Relaxed surfaces of SrRuO4 (I41/amd)

Miller indices refer to the conventional cell with roughly a = 7.7 Å, c = 6.7 Å. A slab's termination, or an adsorbate's site, needn't be the most stable one. Unless it was free, the lattice is the bulk crystal's, which may come from another functional.

A (100) slab (24 O, 6 Ru and 6 Sr atoms), relaxed in r2SCAN:
36
Lattice="6.76 0 0 0 7.6765 0 0 0 25.8289" pbc="T T F"
O 3.114 1.919 7.713
O 3.646 5.757 7.713
O 5.414 0.563 8.995
Ru 4.249 1.919 9.023
O 5.414 3.275 8.995
O 1.346 4.401 8.995
Ru 2.51 5.757 9.023
O 1.346 7.114 8.995
Sr 0.901 1.919 9.15
Sr 5.859 5.757 9.15
O 3.206 1.919 10.465
O 3.554 5.757 10.465
O 0.305 1.919 11.55
O 6.455 5.757 11.55
O 4.84 0.534 12.914
Sr 2.568 1.919 12.914
Ru 5.934 1.919 12.914
O 4.84 3.304 12.914
O 1.92 4.372 12.914
Ru 0.826 5.757 12.914
Sr 4.191 5.757 12.914
O 1.92 7.142 12.914
O 0.305 1.919 14.279
O 6.455 5.757 14.279
O 3.206 1.919 15.364
O 3.554 5.757 15.364
Sr 0.901 1.919 16.679
Sr 5.859 5.757 16.679
O 5.414 0.563 16.834
Ru 4.249 1.919 16.805
O 5.414 3.275 16.834
O 1.346 4.401 16.834
Ru 2.51 5.757 16.805
O 1.346 7.114 16.834
O 3.114 1.919 18.116
O 3.646 5.757 18.115

A (101) slab (24 O, 6 Ru and 6 Sr atoms), relaxed in r2SCAN:
36
Lattice="6.3944 0 0 -1.7866 6.1398 0 0 0 29.3515" pbc="T T F"
O 3.417 2.819 8.028
O -1.234 5.142 8.028
Sr 1.577 1.216 8.052
O 1.787 5.857 8.591
Ru 4.73 3.648 8.837
O -0.223 2.567 8.87
Ru 1.609 5.991 10.326
O 1.962 0.927 10.435
O 4.516 3.809 10.592
O 4.81 0.529 11.135
O 1.353 4.443 11.135
Sr 0.127 2.304 11.517
Sr 3.403 4.645 12.786
O 0.541 0.265 13.231
O 2.201 2.476 13.231
O 5.386 3.156 13.566
Ru 1.97 0.921 14.03
O 1.597 6 13.951
Ru 5.177 3.313 15.323
O 3.763 4.375 15.401
O 1.76 1.079 15.787
O 4.945 1.758 16.122
O 0.211 3.97 16.122
Sr 1.957 5.73 16.567
Sr 0.625 1.93 17.836
O 2.337 3.705 18.217
O 4.007 5.931 18.217
O 2.631 0.425 18.761
O 5.184 3.308 18.918
Ru 3.751 4.383 19.027
Ru 2.416 0.586 20.516
O 0.975 1.667 20.482
O 3.572 4.518 20.762
O 3.729 1.417 21.326
Sr -0.825 3.019 21.301
O 0.199 5.233 21.326

A (310) slab (40 O, 10 Ru and 10 Sr atoms), relaxed in r2SCAN:
60
Lattice="6.76 0 0 -3.38 12.1376 0 0 0 28.935" pbc="T T F"
O 3.8 0.223 7.75
O 1.389 1.761 8.527
O -0.212 8.606 8.934
Ru 2.588 0.563 8.969
Sr 5.964 0.483 9.148
O -1.876 11.337 9.405
O 2.106 10.294 9.722
O 0.259 4.971 10.139
Ru 0.905 9.042 10.18
O 3.669 1.035 10.324
Sr -2.436 9.077 10.308
O 2.074 7.75 10.579
O 4.733 6.684 10.907
O -0.269 1.363 11.371
Ru -0.863 5.414 11.383
Sr 2.488 5.47 11.489
O -0.123 9.486 11.557
O 4.713 4.137 11.788
O 1.938 3.126 12.23
Sr 4.223 1.822 12.629
O 3.703 9.879 12.571
Ru 0.851 1.807 12.672
O 0.175 5.902 12.739
O 1.962 0.506 13.111
O 1.479 11.62 13.426
O 3.057 6.243 13.77
Sr -0.795 10.316 13.869
Ru 2.572 10.307 13.867
O -0.27 2.254 13.962
O 1.473 9 14.316
O -1.48 7.989 14.621
O 3.642 2.593 14.975
Sr 0.788 6.672 15.066
Ru 4.181 6.681 15.068
O 3.695 10.749 15.163
O -1.486 5.366 15.505
O 1.411 4.343 15.822
O -0.182 11.091 16.195
Ru 2.522 3.043 16.264
Sr 5.909 3.029 16.307
O 3.049 7.106 16.364
O 1.434 1.726 16.71
O 5.419 0.715 17.152
O 0.115 7.5 17.377
Sr -2.495 11.518 17.446
O 3.641 3.492 17.564
Ru 0.855 11.575 17.553
O 2.019 10.303 18.025
O -2.081 9.238 18.352
O -0.295 3.818 18.611
Sr 2.429 7.912 18.626
Ru -0.912 7.947 18.754
O -0.267 12.013 18.798
O 4.647 6.696 19.216
O 1.869 5.653 19.531
Sr 4.168 4.37 19.788
Ru 0.784 4.29 19.967
O 0.206 8.385 19.999
O 1.983 3.093 20.409
O -0.428 4.63 21.187

A (110) slab (16 O, 4 Ru and 4 Sr atoms), relaxed in r2SCAN:
24
Lattice="6.3944 0 0 -2.8212 5.7384 0 0 0 25.4884" pbc="T T F"
O 4.318 0.878 7.68
O 0.666 1.991 7.68
Ru -0.705 1.435 8.619
Sr 1.081 4.304 8.788
O -1.006 2.908 9.6
O 3.169 5.7 9.6
O 2.24 2.899 10.437
O -0.078 5.709 10.437
Ru 2.492 1.435 11.403
Sr -2.116 4.304 11.364
O 1.087 1.002 12.379
O 3.897 1.867 12.379
O -0.324 3.872 13.11
O 2.487 4.736 13.11
Sr -0.705 1.435 14.124
Ru 1.081 4.304 14.086
O 3.65 0.029 15.051
O 1.333 2.84 15.051
O 0.404 0.039 15.889
O 4.58 2.831 15.889
Sr 2.492 1.435 16.701
Ru -2.116 4.304 16.87
O 2.907 3.747 17.809
O -0.745 4.861 17.809
